Relaxed structures: R-3m KBiS2(10-14) on P63/mmc MoTe2(0001)

3 cells of KBiS2(10-14) on 10 of MoTe2(0001), with [3-2-1-1] along [5-4-10]; the film is strained by +4.3% and −3.2% in the plane and +0.1% along its normal. The learned potential PET-MAD placed the film on the substrate, for up to three pairs of terminations. DFT then relaxed up to 6 Å on each side of the interface, with the rest of the substrate held and the rest of the film rigid, and the same atoms of each slab alone.

The interface (21 Bi, 21 K, 40 Mo, 42 S and 80 Te atoms), relaxed in r2SCAN+rVV10:
204
Lattice="-1.7729 9.2123 0 -10.6375 -6.1415 0 0 0 60.48" pbc="T T F"
Te -8.87 -5.118 7.046
Te -10.642 -2.047 7.046
Te -7.097 -2.047 7.046
Te -3.551 -2.047 7.046
Te -8.87 1.024 7.046
Te -5.324 1.024 7.046
Te -1.778 1.024 7.046
Te -7.097 4.094 7.046
Te -3.551 4.094 7.046
Te -1.778 7.165 7.046
Mo -10.644 -4.094 8.835
Mo -7.099 -4.094 8.835
Mo -8.871 -1.023 8.835
Mo -5.326 -1.023 8.835
Mo -1.78 -1.023 8.835
Mo -10.644 2.048 8.835
Mo -7.099 2.048 8.835
Mo -3.553 2.048 8.835
Mo -5.326 5.119 8.835
Mo -1.78 5.119 8.835
Te -8.87 -5.118 10.629
Te -10.643 -2.047 10.629
Te -7.098 -2.047 10.629
Te -3.552 -2.047 10.629
Te -8.87 1.024 10.629
Te -5.325 1.024 10.629
Te -1.779 1.024 10.629
Te -7.098 4.094 10.629
Te -3.552 4.094 10.629
Te -1.779 7.165 10.629
Te -10.637 -4.094 14.107
Te -7.092 -4.094 14.107
Te -8.865 -1.024 14.107
Te -5.319 -1.024 14.107
Te -1.773 -1.024 14.107
Te -10.637 2.047 14.107
Te -7.092 2.047 14.107
Te -3.546 2.047 14.107
Te -5.319 5.118 14.107
Te -1.773 5.118 14.107
Mo -8.865 -5.118 15.902
Mo -10.637 -2.047 15.902
Mo -7.092 -2.047 15.902
Mo -3.546 -2.047 15.902
Mo -8.865 1.024 15.902
Mo -5.319 1.024 15.902
Mo -1.773 1.024 15.902
Mo -7.092 4.094 15.902
Mo -3.546 4.094 15.902
Mo -1.773 7.165 15.902
Te -10.637 -4.094 17.698
Te -7.092 -4.094 17.698
Te -8.865 -1.024 17.698
Te -5.319 -1.024 17.698
Te -1.773 -1.024 17.698
Te -10.637 2.047 17.698
Te -7.092 2.047 17.698
Te -3.546 2.047 17.698
Te -5.319 5.118 17.698
Te -1.773 5.118 17.698
Te -8.865 -5.118 21.227
Te -10.637 -2.047 21.227
Te -7.092 -2.047 21.227
Te -3.546 -2.047 21.227
Te -8.865 1.024 21.227
Te -5.319 1.024 21.227
Te -1.773 1.024 21.227
Te -7.092 4.094 21.227
Te -3.546 4.094 21.227
Te -1.773 7.165 21.227
Mo -10.637 -4.094 23.022
Mo -7.092 -4.094 23.022
Mo -8.865 -1.024 23.022
Mo -5.319 -1.024 23.022
Mo -1.773 -1.024 23.022
Mo -10.637 2.047 23.022
Mo -7.092 2.047 23.022
Mo -3.546 2.047 23.022
Mo -5.319 5.118 23.022
Mo -1.773 5.118 23.022
Te -8.865 -5.118 24.817
Te -10.637 -2.047 24.817
Te -7.092 -2.047 24.817
Te -3.546 -2.047 24.817
Te -8.865 1.024 24.817
Te -5.319 1.024 24.817
Te -1.773 1.024 24.817
Te -7.092 4.094 24.817
Te -3.546 4.094 24.817
Te -1.773 7.165 24.817
Te -10.643 -4.099 28.304
Te -7.104 -4.1 28.303
Te -8.87 -1.032 28.305
Te -5.323 -1.031 28.306
Te -10.647 2.037 28.303
Te -7.107 2.036 28.302
Te -3.558 2.036 28.294
Te -5.333 5.109 28.299
Te -1.782 5.111 28.301
Te -3.552 8.181 28.297
Mo -7.096 -2.053 30.1
Mo -10.646 -2.049 30.098
Mo -8.879 1.012 30.099
Mo -5.33 1.021 30.095
Mo -1.785 1.017 30.09
Mo -10.646 4.082 30.098
Mo -7.11 4.083 30.09
Mo -3.561 4.08 30.085
Mo -5.317 7.157 30.096
Mo -1.786 7.159 30.095
Te -10.653 -4.104 31.879
Te -7.105 -4.099 31.89
Te -8.867 -1.036 31.894
Te -5.314 -1.026 31.882
Te -1.779 -1.019 31.889
Te -10.653 2.035 31.894
Te -7.108 2.038 31.892
Te -3.555 2.034 31.886
Te -5.33 5.103 31.879
Te -1.792 5.108 31.88
K -9.427 -3.398 35.204
K -2.953 3.754 35.161
K -7.085 4.771 35.165
S -6.702 -1.651 35.3
S -10.811 -0.61 35.253
S -4.317 6.538 35.27
Bi -4.376 -0.383 35.428
Bi -8.498 0.641 35.418
Bi -2.013 7.819 35.41
S -1.534 1.044 35.493
S -5.648 2.065 35.498
S -9.79 3.1 35.5
S -4.192 -0.378 38.039
S -8.327 0.654 38.026
S -1.824 7.817 38.016
Bi -1.576 1.043 38.186
Bi -5.708 2.068 38.191
Bi -9.844 3.095 38.181
K -6.946 -2.11 38.319
K -11.082 -1.083 38.292
K -4.576 6.078 38.301
S -9.693 -3.827 38.397
S -3.187 3.335 38.393
S -7.321 4.36 38.392
S -1.621 0.876 41.122
S -5.757 1.899 41.122
S -9.894 2.923 41.122
Bi -9.693 -3.929 41.27
K -4.373 -0.858 41.27
K -8.51 0.166 41.27
Bi -3.192 3.237 41.27
Bi -7.329 4.26 41.27
K -2.009 7.331 41.27
S -7.128 -2.593 41.418
S -11.265 -1.569 41.418
S -4.764 5.596 41.418
S -9.669 -3.974 44.115
S -3.168 3.191 44.115
S -7.305 4.215 44.115
Bi -7.103 -2.636 44.264
Bi -11.24 -1.613 44.264
K -1.784 0.435 44.263
K -5.92 1.458 44.263
K -10.057 2.482 44.263
Bi -4.739 5.553 44.264
S -4.539 -1.3 44.411
S -8.675 -0.277 44.411
S -2.175 6.888 44.411
S -7.079 -2.681 47.108
S -11.216 -1.658 47.108
S -4.716 5.507 47.108
K -9.832 -4.415 47.256
Bi -4.514 -1.344 47.257
Bi -8.651 -0.32 47.257
K -3.331 2.751 47.256
K -7.468 3.774 47.256
Bi -2.15 6.845 47.257
S -1.949 -0.008 47.405
S -6.086 1.016 47.405
S -10.223 2.039 47.405
S -4.515 -1.423 50.137
S -8.652 -0.4 50.137
S -2.151 6.765 50.137
K -7.262 -3.138 50.233
K -11.399 -2.115 50.233
K -4.898 5.051 50.233
Bi -1.988 -0.16 50.357
Bi -6.125 0.864 50.357
Bi -10.262 1.887 50.357
S -10.008 -4.872 50.493
S -3.508 2.293 50.493
S -7.644 3.316 50.493
S -2.05 -0.147 53.044
S -6.187 0.877 53.044
S -10.324 1.901 53.044
Bi -9.801 -4.841 53.101
Bi -3.3 2.324 53.101
Bi -7.437 3.348 53.101
S -7.51 -3.583 53.292
S -1.009 3.582 53.292
S -5.146 4.606 53.292
K -4.756 -1.824 53.432
K -8.893 -0.8 53.432
K -2.392 6.365 53.432

The strained slab of R-3m KBiS2(10-14) alone (21 Bi, 21 K and 42 S atoms), relaxed in r2SCAN+rVV10:
84
Lattice="-1.7729 9.2123 0 -10.6375 -6.1415 0 0 0 32" pbc="T T F"
K -9.445 -3.427 6.866
K -2.946 3.737 6.859
K -7.082 4.761 6.86
S -6.689 -1.667 6.972
S -10.828 -0.643 6.971
S -4.326 6.521 6.972
Bi -4.404 -0.403 7.17
Bi -8.541 0.621 7.17
S -1.517 1.034 7.231
S -5.655 2.057 7.231
S -9.791 3.081 7.231
Bi -2.04 7.786 7.17
S -4.204 -0.388 9.775
S -8.342 0.635 9.775
S -1.839 7.801 9.775
Bi -1.576 1.041 9.917
Bi -5.713 2.065 9.917
Bi -9.849 3.089 9.917
K -6.95 -2.12 10.02
K -11.089 -1.098 10.018
K -4.585 6.069 10.021
S -9.695 -3.837 10.119
S -3.195 3.328 10.118
S -7.33 4.352 10.119
S -1.622 0.886 12.855
S -5.759 1.91 12.855
S -9.896 2.934 12.855
Bi -9.694 -3.917 13.004
K -4.374 -0.847 13.003
K -8.511 0.177 13.003
Bi -3.193 3.248 13.004
Bi -7.33 4.271 13.004
K -2.011 7.342 13.003
S -7.129 -2.582 13.151
S -11.266 -1.558 13.151
S -4.765 5.607 13.151
S -9.67 -3.963 15.848
S -3.17 3.202 15.848
S -7.306 4.226 15.848
Bi -7.105 -2.625 15.997
Bi -11.242 -1.602 15.997
K -1.785 0.446 15.996
K -5.922 1.469 15.996
K -10.059 2.493 15.996
Bi -4.741 5.564 15.997
S -4.54 -1.289 16.145
S -8.677 -0.266 16.145
S -2.176 6.899 16.145
S -7.081 -2.67 18.841
S -11.218 -1.647 18.841
S -4.717 5.518 18.841
K -9.833 -4.403 18.99
Bi -4.516 -1.333 18.99
Bi -8.652 -0.309 18.99
K -3.333 2.762 18.99
K -7.47 3.785 18.99
Bi -2.152 6.856 18.99
S -1.951 0.003 19.138
S -6.088 1.027 19.138
S -10.224 2.05 19.138
S -4.516 -1.413 21.87
S -8.653 -0.389 21.87
S -2.153 6.776 21.87
K -7.263 -3.127 21.966
K -11.4 -2.103 21.966
K -4.9 5.062 21.966
Bi -1.989 -0.149 22.09
Bi -6.126 0.875 22.09
Bi -10.263 1.898 22.09
S -10.01 -4.861 22.226
S -3.509 2.304 22.226
S -7.646 3.327 22.226
Bi -9.803 -4.83 24.834
S -2.052 -0.136 24.777
S -6.188 0.888 24.777
S -10.325 1.912 24.777
Bi -3.302 2.335 24.834
Bi -7.439 3.359 24.834
S -7.511 -3.572 25.025
S -1.011 3.593 25.025
S -5.147 4.617 25.025
K -4.758 -1.813 25.165
K -8.895 -0.789 25.165
K -2.394 6.376 25.165
